Relaxed surfaces of Te3Pd13 (Fd-3m)

Miller indices refer to the conventional cell with roughly a = 12.8 Å. A slab's termination, or an adsorbate's site, needn't be the most stable one. Unless it was free, the lattice is the bulk crystal's, which may come from another functional.

A (110) slab (52 Pd and 12 Te atoms), relaxed in RPBE with the first 32 atoms held:
64
Lattice="9.1971 0 0 0 13.0067 0 0 0 21.3754" pbc="T T F"
Pd 0 1.486 9.242
Pd 4.599 1.766 9.242
Pd 2.18 6.503 9.32
Pd 7.017 6.503 9.32
Pd 2.418 9.755 9.32
Pd 6.779 9.755 9.32
Te 0 4.878 9.439
Pd 4.599 4.878 9.439
Pd 0 11.381 9.439
Te 4.599 11.381 9.439
Pd 2.418 0 9.558
Pd 6.779 0 9.558
Pd 2.18 3.252 9.558
Pd 7.017 3.252 9.558
Pd 4.599 7.989 9.637
Pd 0 8.269 9.637
Pd 4.599 0 11.739
Pd 0 0.168 11.739
Te 2.299 1.626 11.739
Te 6.898 1.626 11.739
Pd 4.599 3.083 11.739
Pd 0 3.252 11.739
Pd 2.497 5.017 11.739
Pd 6.7 5.017 11.739
Pd 0 6.335 11.739
Te 4.599 6.503 11.739
Pd 2.299 8.129 11.739
Pd 6.898 8.129 11.739
Te 0 9.755 11.739
Pd 4.599 9.923 11.739
Pd 2.102 11.241 11.739
Pd 7.095 11.241 11.739
Te 0 0.121 7.022
Te 4.599 3.131 7.022
Te 2.299 8.129 7.145
Te 6.898 8.129 7.145
Pd 2.299 1.626 7.212
Pd 6.898 1.626 7.212
Pd 2.525 4.734 7.198
Pd 6.672 4.734 7.198
Pd 4.599 6.682 7.205
Pd 0 9.577 7.205
Pd 2.074 11.524 7.198
Pd 7.124 11.524 7.198
Pd 0 3.456 7.274
Pd 0 6.496 7.274
Pd 4.599 9.763 7.274
Pd 4.599 12.802 7.274
Pd 2.433 0.012 13.866
Pd 6.764 0.012 13.866
Pd 2.166 3.24 13.866
Pd 7.031 3.24 13.866
Pd 4.599 4.925 13.907
Pd 4.599 7.921 13.872
Pd 0 8.337 13.872
Pd 0 11.333 13.907
Te 0 4.958 14.122
Pd 2.144 6.529 14.056
Pd 7.053 6.529 14.056
Pd 2.455 9.729 14.056
Pd 6.742 9.729 14.056
Te 4.599 11.3 14.122
Pd 0 1.385 14.152
Pd 4.599 1.867 14.152

A (110) slab (52 Pd and 12 Te atoms), relaxed in RPBE with the first 32 atoms held:
64
Lattice="9.1971 0 0 0 13.0067 0 0 0 21.3754" pbc="T T F"
Pd 0 1.385 5.974
Pd 4.599 1.867 5.974
Te 0 4.958 6.003
Te 4.599 11.3 6.003
Pd 2.144 6.529 6.069
Pd 7.053 6.529 6.069
Pd 2.455 9.729 6.069
Pd 6.742 9.729 6.069
Pd 4.599 4.925 6.219
Pd 0 11.333 6.219
Pd 2.433 0.012 6.259
Pd 6.764 0.012 6.259
Pd 2.166 3.24 6.259
Pd 7.031 3.24 6.259
Pd 4.599 7.921 6.254
Pd 0 8.337 6.254
Pd 4.599 0 8.387
Pd 0 0.168 8.387
Te 2.299 1.626 8.387
Te 6.898 1.626 8.387
Pd 4.599 3.083 8.387
Pd 0 3.252 8.387
Pd 2.497 5.017 8.387
Pd 6.7 5.017 8.387
Pd 0 6.335 8.387
Te 4.599 6.503 8.387
Pd 2.299 8.129 8.387
Pd 6.898 8.129 8.387
Te 0 9.755 8.387
Pd 4.599 9.923 8.387
Pd 2.102 11.241 8.387
Pd 7.095 11.241 8.387
Pd 4.599 8.068 10.424
Pd 0 8.191 10.424
Pd 2.491 0.024 10.526
Pd 6.706 0.024 10.526
Pd 2.108 3.228 10.526
Pd 7.089 3.228 10.526
Te 0 4.934 10.629
Pd 4.599 4.873 10.589
Te 4.599 11.324 10.629
Pd 0 11.386 10.589
Pd 2.259 6.505 10.887
Pd 6.938 6.505 10.887
Pd 2.34 9.753 10.887
Pd 6.857 9.753 10.887
Pd 0 1.256 11.059
Pd 4.599 1.996 11.059
Pd 0 3.483 12.796
Pd 0 6.537 12.803
Pd 4.599 6.697 12.828
Pd 0 9.561 12.828
Pd 4.599 9.721 12.803
Pd 4.599 12.776 12.796
Pd 2.299 1.626 12.894
Pd 6.898 1.626 12.894
Pd 2.751 4.555 12.866
Pd 6.446 4.555 12.866
Pd 1.847 11.703 12.866
Pd 7.35 11.703 12.866
Te 2.299 8.129 13.037
Te 6.898 8.129 13.037
Te 0 0.448 13.583
Te 4.599 2.804 13.583

A (110) slab with C added as an adsorbate (1 C, 52 Pd and 12 Te atoms), relaxed in RPBE with the first 32 atoms held:
65
Lattice="9.1971 0 0 0 13.0067 0 0 0 21.3754" pbc="T T F"
Te 0 0.121 5.772
Te 4.599 3.131 5.772
Pd 2.525 4.734 5.948
Pd 6.672 4.734 5.948
Te 2.299 8.129 5.895
Te 6.898 8.129 5.895
Pd 2.074 11.524 5.948
Pd 7.124 11.524 5.948
Pd 2.299 1.626 5.962
Pd 6.898 1.626 5.962
Pd 0 3.456 6.024
Pd 0 6.496 6.024
Pd 4.599 6.682 5.955
Pd 0 9.577 5.955
Pd 4.599 9.763 6.024
Pd 4.599 12.802 6.024
Pd 0 1.486 7.992
Pd 4.599 1.766 7.992
Pd 2.18 6.503 8.07
Pd 7.017 6.503 8.07
Pd 2.418 9.755 8.07
Pd 6.779 9.755 8.07
Te 0 4.878 8.189
Pd 4.599 4.878 8.189
Pd 0 11.381 8.189
Te 4.599 11.381 8.189
Pd 2.418 0 8.308
Pd 6.779 0 8.308
Pd 2.18 3.252 8.308
Pd 7.017 3.252 8.308
Pd 4.599 7.989 8.387
Pd 0 8.269 8.387
Pd 0.001 0.176 10.406
Te 2.299 1.626 10.448
Pd 4.598 3.076 10.406
Pd 6.668 5.02 10.435
Te 4.484 6.419 10.443
Pd 2.299 8.129 10.387
Te 0.115 9.839 10.443
Pd 7.128 11.238 10.435
Te 6.898 1.626 10.535
Pd 9.17 3.274 10.519
Pd 2.409 4.939 10.503
Pd 2.189 11.32 10.503
Pd 4.625 12.984 10.519
Pd 9.189 6.269 10.57
Pd 6.898 8.129 10.577
Pd 4.606 9.99 10.57
Pd 7.031 3.302 12.642
Pd 4.541 4.852 12.626
Pd 4.815 7.924 12.624
C 6.898 8.129 12.605
Pd 8.981 8.334 12.624
Pd 0.057 11.406 12.626
Pd 6.765 12.956 12.642
Pd 2.398 0.147 12.662
Pd 2.2 3.104 12.662
Pd 2.125 6.651 12.745
Pd 2.474 9.607 12.745
Pd 9.131 1.384 12.866
Pd 4.665 1.868 12.866
Pd 7.052 6.216 12.945
Pd 6.744 10.042 12.945
Te 0.164 4.819 12.951
Te 4.434 11.439 12.951

A (110) slab with C added as an adsorbate (1 C, 52 Pd and 12 Te atoms), relaxed in RPBE with the first 32 atoms held:
65
Lattice="9.1971 0 0 0 13.0067 0 0 0 21.3754" pbc="T T F"
Te 0 0.121 5.772
Te 4.599 3.131 5.772
Pd 2.525 4.734 5.948
Pd 6.672 4.734 5.948
Te 2.299 8.129 5.895
Te 6.898 8.129 5.895
Pd 2.074 11.524 5.948
Pd 7.124 11.524 5.948
Pd 2.299 1.626 5.962
Pd 6.898 1.626 5.962
Pd 0 3.456 6.024
Pd 0 6.496 6.024
Pd 4.599 6.682 5.955
Pd 0 9.577 5.955
Pd 4.599 9.763 6.024
Pd 4.599 12.802 6.024
Pd 0 1.486 7.992
Pd 4.599 1.766 7.992
Pd 2.18 6.503 8.07
Pd 7.017 6.503 8.07
Pd 2.418 9.755 8.07
Pd 6.779 9.755 8.07
Te 0 4.878 8.189
Pd 4.599 4.878 8.189
Pd 0 11.381 8.189
Te 4.599 11.381 8.189
Pd 2.418 0 8.308
Pd 6.779 0 8.308
Pd 2.18 3.252 8.308
Pd 7.017 3.252 8.308
Pd 4.599 7.989 8.387
Pd 0 8.269 8.387
Te 2.299 1.626 10.314
Pd 2.299 8.129 10.436
Pd 6.898 8.129 10.379
Pd 9.18 0.2 10.497
Te 6.898 1.626 10.471
Pd 4.616 3.051 10.497
Pd 2.502 4.965 10.476
Pd 6.746 4.987 10.486
Pd 0.022 6.303 10.545
Te 4.616 6.45 10.456
Te 9.18 9.808 10.456
Pd 4.576 9.955 10.545
Pd 2.097 11.294 10.476
Pd 7.05 11.272 10.486
Pd 0.072 3.305 10.676
Pd 4.527 12.953 10.676
Pd 6.817 0.113 12.619
Pd 6.978 3.139 12.619
Pd 4.547 7.908 12.572
Pd 0.052 8.351 12.572
Pd 4.626 4.954 12.658
Pd 9.17 11.304 12.658
Pd 2.139 6.507 12.769
Pd 7.01 6.649 12.759
Pd 6.785 9.609 12.759
Pd 2.46 9.751 12.769
Pd 0.325 1.419 13.022
Pd 4.273 1.833 13.022
Pd 2.154 3.576 12.98
Te 9.066 5.047 12.961
Te 4.729 11.212 12.961
Pd 2.444 12.682 12.98
C 2.299 1.626 13.283

A (110) slab (52 Pd and 12 Te atoms), relaxed in RPBE with the first 32 atoms held:
64
Lattice="9.1971 0 0 0 13.0067 0 0 0 21.3754" pbc="T T F"
Te 0 0.121 5.772
Te 4.599 3.131 5.772
Pd 2.525 4.734 5.948
Pd 6.672 4.734 5.948
Te 2.299 8.129 5.895
Te 6.898 8.129 5.895
Pd 2.074 11.524 5.948
Pd 7.124 11.524 5.948
Pd 2.299 1.626 5.962
Pd 6.898 1.626 5.962
Pd 0 3.456 6.024
Pd 0 6.496 6.024
Pd 4.599 6.682 5.955
Pd 0 9.577 5.955
Pd 4.599 9.763 6.024
Pd 4.599 12.802 6.024
Pd 0 1.486 7.992
Pd 4.599 1.766 7.992
Pd 2.18 6.503 8.07
Pd 7.017 6.503 8.07
Pd 2.418 9.755 8.07
Pd 6.779 9.755 8.07
Te 0 4.878 8.189
Pd 4.599 4.878 8.189
Pd 0 11.381 8.189
Te 4.599 11.381 8.189
Pd 2.418 0 8.308
Pd 6.779 0 8.308
Pd 2.18 3.252 8.308
Pd 7.017 3.252 8.308
Pd 4.599 7.989 8.387
Pd 0 8.269 8.387
Pd 9.194 0.163 10.405
Pd 4.601 3.089 10.405
Pd 2.481 5.011 10.446
Pd 6.71 5.013 10.429
Pd 2.299 8.129 10.406
Pd 6.898 8.129 10.449
Pd 2.118 11.247 10.446
Pd 7.085 11.245 10.429
Te 2.299 1.626 10.51
Te 6.898 1.626 10.543
Pd 9.193 3.291 10.514
Te 4.595 6.491 10.487
Te 0.003 9.767 10.487
Pd 4.603 12.967 10.514
Pd 9.19 6.31 10.581
Pd 4.606 9.949 10.581
Pd 2.444 -0.001 12.614
Pd 2.155 3.252 12.614
Pd 7.052 3.305 12.612
Pd 4.594 4.907 12.626
Pd 4.626 7.912 12.621
Pd 9.17 8.346 12.621
Pd 0.005 11.352 12.626
Pd 6.744 12.954 12.612
Pd 9.183 1.364 12.836
Pd 4.613 1.888 12.836
Pd 7.045 6.496 12.781
Pd 2.158 6.573 12.759
Pd 2.44 9.686 12.759
Pd 6.751 9.763 12.781
Te 0.034 4.976 12.946
Te 4.565 11.282 12.946
